Relaxed surfaces of Sn3As4 (P-43m)

Miller indices refer to the conventional cell with roughly a = 5.8 Å. A slab's termination, or an adsorbate's site, needn't be the most stable one. Unless it was free, the lattice is the bulk crystal's, which may come from another functional.

A (100) slab (24 As and 18 Sn atoms), relaxed in r2SCAN+rVV10:
42
Lattice="5.7767 0 0 0 11.5535 0 0 0 31.6102" pbc="T T F"
Sn 2.888 8.665 6.943
As 4.508 7.034 8.34
As 1.269 10.296 8.34
As 3.775 2.034 8.462
As 2.001 3.743 8.462
Sn 2.801 0.087 10.044
Sn 2.976 5.69 10.044
Sn 0 8.665 9.98
Sn 0 2.888 10.098
As 1.258 6.995 11.608
As 4.519 10.335 11.608
As 1.148 1.186 11.775
As 4.629 4.59 11.775
Sn 2.888 2.888 12.892
Sn 2.888 8.665 12.886
As 4.561 7.029 14.137
As 1.215 10.301 14.137
As 4.51 1.23 14.168
As 1.266 4.547 14.168
Sn 2.849 0 15.805
Sn 0 2.888 15.797
Sn 2.928 5.777 15.805
Sn 0 8.665 15.814
As 1.266 7.007 17.442
As 4.51 10.323 17.442
As 1.215 1.252 17.474
As 4.561 4.524 17.474
Sn 2.888 2.888 18.725
Sn 2.888 8.665 18.718
As 4.629 6.963 19.835
As 1.148 10.367 19.835
As 4.519 1.218 20.002
As 1.258 4.559 20.002
Sn 0 8.665 21.512
Sn 0 2.888 21.63
Sn 2.976 5.864 21.566
Sn 2.801 11.466 21.566
As 2.001 7.811 23.148
As 3.775 9.519 23.148
As 1.269 1.257 23.27
As 4.508 4.52 23.27
Sn 2.888 2.888 24.667

A (100) slab (12 As and 9 Sn atoms), relaxed in r2SCAN+rVV10 with the first 10 atoms held:
21
Lattice="5.7767 0 0 0 5.7767 0 0 0 30.3733" pbc="T T F"
As 4.54 1.237 11.68
As 1.237 4.54 11.68
Sn 2.888 2.888 12.917
As 1.237 1.237 14.154
As 4.54 4.54 14.154
Sn 2.888 0 15.805
Sn 0 2.888 15.805
As 4.54 1.237 17.457
As 1.237 4.54 17.457
Sn 2.888 2.888 18.693
Sn 2.888 2.888 6.951
As 1.289 1.289 8.366
As 4.488 4.488 8.366
Sn 2.888 0 10.027
Sn 0 2.888 10.027
As 1.32 1.32 20.04
As 4.457 4.457 20.04
Sn 2.888 0 21.698
Sn 0 2.888 21.698
As 4.891 0.886 23.3
As 0.886 4.891 23.3

A (211) slab (40 As and 30 Sn atoms), relaxed in r2SCAN+rVV10 with the first 28 atoms held:
70
Lattice="10.0056 0 0 0 16.3391 0 0 0 25.4002" pbc="T T F"
Sn 6.67 2.042 11.016
Sn 6.67 6.127 11.016
Sn 6.67 10.212 11.016
Sn 6.67 14.297 11.016
As 9.291 2.335 11.185
As 9.291 5.834 11.185
As 9.291 10.505 11.185
As 9.291 14.004 11.185
As 2.621 0 11.857
As 2.621 8.17 11.857
Sn 0 0 12.195
As 2.142 4.085 12.195
Sn 0 8.17 12.195
As 2.142 12.254 12.195
Sn 3.335 2.042 13.374
Sn 3.335 6.127 13.374
Sn 3.335 10.212 13.374
Sn 3.335 14.297 13.374
As 5.956 1.749 13.543
As 5.956 6.42 13.543
As 5.956 9.919 13.543
As 5.956 14.59 13.543
As 9.291 4.085 14.215
As 9.291 12.254 14.215
As 8.813 0 14.553
Sn 6.67 4.085 14.553
As 8.813 8.17 14.553
Sn 6.67 12.254 14.553
As 9.186 16.333 7.147
As 9.152 8.134 7.152
Sn 6.705 0.923 7.481
Sn 6.667 7.22 7.497
As 8.054 4.054 7.672
As 2.002 10.964 7.744
As 7.918 12.234 7.708
As 2.003 13.489 7.744
As 2.146 2.815 7.76
As 2.141 5.319 7.76
Sn 9.738 2.142 8.618
Sn 9.728 5.984 8.612
Sn 9.576 10.307 8.599
Sn 9.581 14.158 8.597
As 6.074 4.085 9.402
As 6.032 12.253 9.449
Sn 3.162 12.226 9.74
As 5.555 0.01 9.75
Sn 3.272 4.068 9.795
As 5.542 8.163 9.763
Sn 0.099 1.979 15.683
Sn 0.022 6.174 15.718
Sn 0.098 10.149 15.683
Sn 0.021 14.344 15.719
As 2.692 2.277 15.912
As 2.607 5.814 15.867
As 2.688 10.449 15.912
As 2.606 13.977 15.864
As 5.629 7.695 16.71
As 5.632 15.866 16.714
As 5.768 3.956 17.018
As 5.775 12.124 17.021
Sn 3.029 16.268 17.247
Sn 6.921 1.635 17.302
Sn 3.027 8.103 17.25
Sn 6.922 9.8 17.3
As 9.325 1.165 18.194
As 9.453 6.877 18.228
As 9.324 9.33 18.196
As 9.458 15.051 18.228
Sn 6.812 6.072 18.492
Sn 6.818 14.244 18.49

A (111) slab (32 As and 24 Sn atoms), relaxed in r2SCAN+rVV10 with the first 28 atoms held:
56
Lattice="8.1696 0 0 0 14.1501 0 0 0 25.4784" pbc="T T F"
As 0 4.717 10.475
As 4.085 11.792 10.475
As 2.335 1.348 10.954
As 5.834 1.348 10.954
As 4.085 4.378 10.954
As 1.749 8.423 10.954
As 6.42 8.423 10.954
As 0 11.453 10.954
Sn 0 2.358 11.668
Sn 2.042 5.896 11.668
Sn 6.127 5.896 11.668
Sn 4.085 9.433 11.668
Sn 2.042 12.971 11.668
Sn 6.127 12.971 11.668
As 4.085 2.358 13.81
As 0 9.433 13.81
As 0 2.02 14.289
As 2.335 6.065 14.289
As 5.834 6.065 14.289
As 4.085 9.095 14.289
As 1.749 13.14 14.289
As 6.42 13.14 14.289
Sn 4.085 0 15.003
Sn 2.042 3.538 15.003
Sn 6.127 3.538 15.003
Sn 0 7.075 15.003
Sn 2.042 10.613 15.003
Sn 6.127 10.613 15.003
As 2.03 3.484 7.203
As 6.252 3.545 7.227
As 6.115 10.651 7.242
As 0.131 13.95 7.176
As 4.235 14.075 7.192
As 3.894 7.272 7.271
As 0.078 4.814 7.981
As 4.06 11.741 7.983
Sn 2.101 1.069 8.34
Sn 4.079 4.862 8.334
Sn 6.231 8.159 8.27
Sn 1.482 8.355 8.252
Sn 0.266 11.465 8.294
Sn 6.315 1.092 8.369
As 7.972 0.028 17.196
As 4.322 6.931 17.315
As 6.354 3.681 17.578
As 1.77 3.762 17.628
As 0.022 6.71 17.613
As 5.862 10.685 17.627
As 2.481 10.784 17.64
As 4.123 13.817 17.637
Sn 2.049 1.201 17.675
Sn 2.165 8.166 17.772
Sn 0.034 11.755 18.098
Sn 6.072 1.294 18.755
Sn 4.124 4.626 18.76
Sn 6.214 8.235 18.789

A (411) slab (32 As and 24 Sn atoms), relaxed in r2SCAN+rVV10 with the first 24 atoms held:
56
Lattice="8.1696 0 0 0 17.3302 0 0 0 26.7297" pbc="T T F"
Sn 4.085 1.926 11.225
As 2.335 14.992 11.42
As 5.834 14.992 11.42
As 4.085 4.54 11.613
As 0 3.987 11.808
Sn 2.042 8.665 11.906
Sn 6.127 8.665 11.906
Sn 0 15.405 12.586
As 1.749 11.141 12.782
As 6.42 11.141 12.782
As 0 0.689 12.974
As 4.085 0.136 13.169
Sn 2.042 4.814 13.267
Sn 6.127 4.814 13.267
Sn 4.085 11.553 13.948
As 2.335 7.29 14.143
As 5.834 7.29 14.143
As 4.085 14.168 14.336
As 0 13.615 14.531
Sn 2.042 0.963 14.629
Sn 6.127 0.963 14.629
Sn 0 7.702 15.31
As 1.749 3.439 15.505
As 6.42 3.439 15.505
Sn 0 13.545 6.877
As 0 16.123 7.552
As 4.085 14.565 7.767
Sn 4.085 9.798 8.123
As 2.83 1.322 8.958
As 5.34 1.322 8.958
As 0 11.813 8.955
As 4.085 12.42 9.056
Sn 2.172 16.073 9.067
Sn 5.998 16.073 9.067
Sn 0 5.63 9.704
As 4.085 8.205 10.27
As 0 8.265 10.277
Sn 1.918 12.563 10.597
Sn 6.251 12.563 10.597
As 0 10.257 15.788
As 4.085 9.919 15.932
Sn 2.038 14.483 15.995
Sn 6.131 14.483 15.995
As 2.824 16.935 16.835
As 5.345 16.935 16.835
Sn 4.085 3.385 16.93
As 4.085 6.066 17.153
As 0 6.071 17.366
Sn 2.034 10.706 17.398
Sn 6.136 10.706 17.398
As 1.249 13.163 18.222
As 6.921 13.163 18.222
Sn 2.163 6.869 18.696
Sn 6.006 6.869 18.696
As 2.84 9.325 19.551
As 5.33 9.325 19.551
